Relaxed surfaces of SiC (P63mc)

Miller indices refer to the conventional cell with roughly a = 3.1 Å, c = 15.1 Å. A slab's termination, or an adsorbate's site, needn't be the most stable one. Unless it was free, the lattice is the bulk crystal's, which may come from another functional.

A (20-23) slab (96 C and 96 Si atoms), relaxed in r2SCAN with the first 84 atoms held:
192
Lattice="6.157 0 0 1.5393 31.2536 0 0 0 24.6206" pbc="T T F"
Si 1.539 8.6 10.244
Si 4.618 8.6 10.244
Si 3.079 19.015 10.243
Si 6.157 19.015 10.243
C 1.539 15.752 10.298
C 4.618 15.752 10.298
C 1.539 2.668 10.512
C 4.618 2.668 10.512
Si 3.079 5.937 10.458
Si 6.157 5.937 10.458
C 3.079 13.083 10.511
C 6.157 13.083 10.511
C 1.539 10.425 10.727
C 4.618 10.425 10.727
C 3.079 20.84 10.726
C 6.157 20.84 10.726
C 3.079 7.768 10.943
C 6.157 7.768 10.943
Si 3.079 29.207 11.102
Si 6.157 29.207 11.102
Si 3.079 16.129 11.317
Si 6.157 16.129 11.317
Si 1.539 26.544 11.317
Si 4.618 26.544 11.317
Si 3.079 3.047 11.531
Si 6.157 3.047 11.531
Si 3.079 23.885 11.532
Si 6.157 23.885 11.532
C 3.079 31.038 11.587
C 6.157 31.038 11.587
Si 1.539 21.223 11.747
Si 4.618 21.223 11.747
C 3.079 17.954 11.801
C 6.157 17.954 11.801
C 1.539 28.369 11.8
C 4.618 28.369 11.8
C 3.079 4.872 12.015
C 6.157 4.872 12.015
C 3.079 25.711 12.015
C 6.157 25.711 12.015
C 1.539 23.054 12.231
C 4.618 23.054 12.231
Si 3.079 13.239 12.391
Si 6.157 13.239 12.391
Si 3.079 0.161 12.606
Si 6.157 0.161 12.606
Si 1.539 10.576 12.605
Si 4.618 10.576 12.605
Si 3.079 7.917 12.821
Si 6.157 7.917 12.821
Si 1.539 18.333 12.82
Si 4.618 18.333 12.82
C 3.079 15.07 12.876
C 6.157 15.07 12.876
Si 1.539 5.255 13.035
Si 4.618 5.255 13.035
C 3.079 1.986 13.089
C 6.157 1.986 13.089
C 1.539 12.401 13.088
C 4.618 12.401 13.088
C 3.079 9.743 13.304
C 6.157 9.743 13.304
C 1.539 20.158 13.303
C 4.618 20.158 13.303
C 1.539 7.086 13.52
C 4.618 7.086 13.52
Si 1.539 28.525 13.68
Si 4.618 28.525 13.68
Si 1.539 15.446 13.895
Si 4.618 15.446 13.895
Si 3.079 25.862 13.894
Si 6.157 25.862 13.894
Si 1.539 2.365 14.109
Si 4.618 2.365 14.109
Si 1.539 23.203 14.109
Si 4.618 23.203 14.109
C 1.539 30.355 14.164
C 4.618 30.355 14.164
Si 3.079 20.541 14.324
Si 6.157 20.541 14.324
C 1.539 17.272 14.378
C 4.618 17.272 14.378
C 3.079 27.687 14.377
C 6.157 27.687 14.377
Si 1.498 11.833 7.275
Si 4.659 11.833 7.275
C 3.078 5.406 7.354
C 6.156 5.407 7.354
Si 3.079 14.599 7.507
Si 6.157 14.616 7.502
C 3.078 16.302 7.806
C 6.157 16.316 7.809
C 3.078 4.14 7.924
C 6.156 4.141 7.924
Si 1.539 6.301 7.853
Si 4.616 6.301 7.854
Si 3.078 9.199 7.892
Si 6.157 9.192 7.919
C 1.534 13.657 7.871
C 4.623 13.657 7.871
Si 1.161 19.809 7.865
Si 4.997 19.81 7.866
C 1.541 8.244 8.134
C 4.615 8.245 8.135
C 3.078 11.008 8.067
C 6.157 10.983 8.154
C 1.552 21.502 8.192
C 4.606 21.503 8.191
Si 3.075 27.213 8.531
Si 6.161 27.212 8.558
Si 1.543 16.779 8.669
Si 4.614 16.779 8.67
Si 1.541 29.967 8.788
Si 4.616 29.966 8.788
Si 1.538 3.789 8.94
Si 4.617 3.789 8.94
C 3.079 0.407 9.104
C 6.157 0.408 9.103
Si 3.079 21.834 9.097
Si 6.157 21.887 9.071
C 3.078 29.014 9.145
C 6.157 29.015 9.144
C 1.561 18.585 9.213
C 4.595 18.586 9.21
Si 1.543 24.603 9.246
Si 4.614 24.604 9.243
C 1.542 26.387 9.362
C 4.615 26.39 9.354
C 1.539 5.582 9.563
C 4.618 5.582 9.563
C 3.079 23.704 9.598
C 6.157 23.727 9.608
Si 1.538 13.928 9.832
Si 4.619 13.928 9.832
Si 1.539 0.854 9.98
Si 4.618 0.854 9.98
Si 6.158 11.248 10.037
Si 3.078 11.251 10.01
C 1.539 25.024 14.547
C 4.618 25.025 14.547
C 1.539 4.137 14.599
C 4.618 4.138 14.6
C 3.079 22.364 14.773
C 6.157 22.364 14.773
Si 1.539 12.407 14.983
Si 4.618 12.491 15.044
Si 3.079 30.779 15.123
Si 6.157 30.779 15.123
Si 3.088 9.89 15.298
Si 6.148 9.891 15.3
C 1.539 14.201 15.353
Si 3.022 17.617 15.44
Si 6.213 17.617 15.44
Si 4.618 7.147 15.521
Si 1.539 7.153 15.517
C 4.618 14.42 15.526
C 1.539 1.306 15.628
C 4.618 1.306 15.628
Si 3.078 4.59 15.562
Si 6.158 4.591 15.561
C 3.086 11.7 15.597
C 6.149 11.7 15.598
C 1.539 8.992 15.687
C 4.618 8.977 15.695
C 3.077 19.411 15.946
C 6.158 19.411 15.945
C 3.077 6.3 15.984
C 6.159 6.299 15.985
Si 2.979 14.73 16.336
Si 6.256 14.732 16.335
Si 3.078 27.876 16.366
Si 6.157 27.876 16.366
Si 1.54 25.281 16.542
Si 4.617 25.281 16.54
Si 3.078 1.789 16.681
Si 6.157 1.789 16.681
C 0.827 16.396 16.727
C 2.252 16.397 16.728
Si 1.539 20.073 16.74
Si 4.618 20.072 16.729
Si 3.08 22.569 16.743
Si 6.156 22.569 16.742
C 3.079 29.771 16.785
C 6.157 29.771 16.785
C 3.079 24.392 16.944
C 6.157 24.392 16.94
C 1.539 27.079 16.866
C 4.618 27.079 16.866
C 1.539 21.715 17.233
C 4.618 21.712 17.235
Si 1.539 30.628 17.372
Si 4.618 30.628 17.373
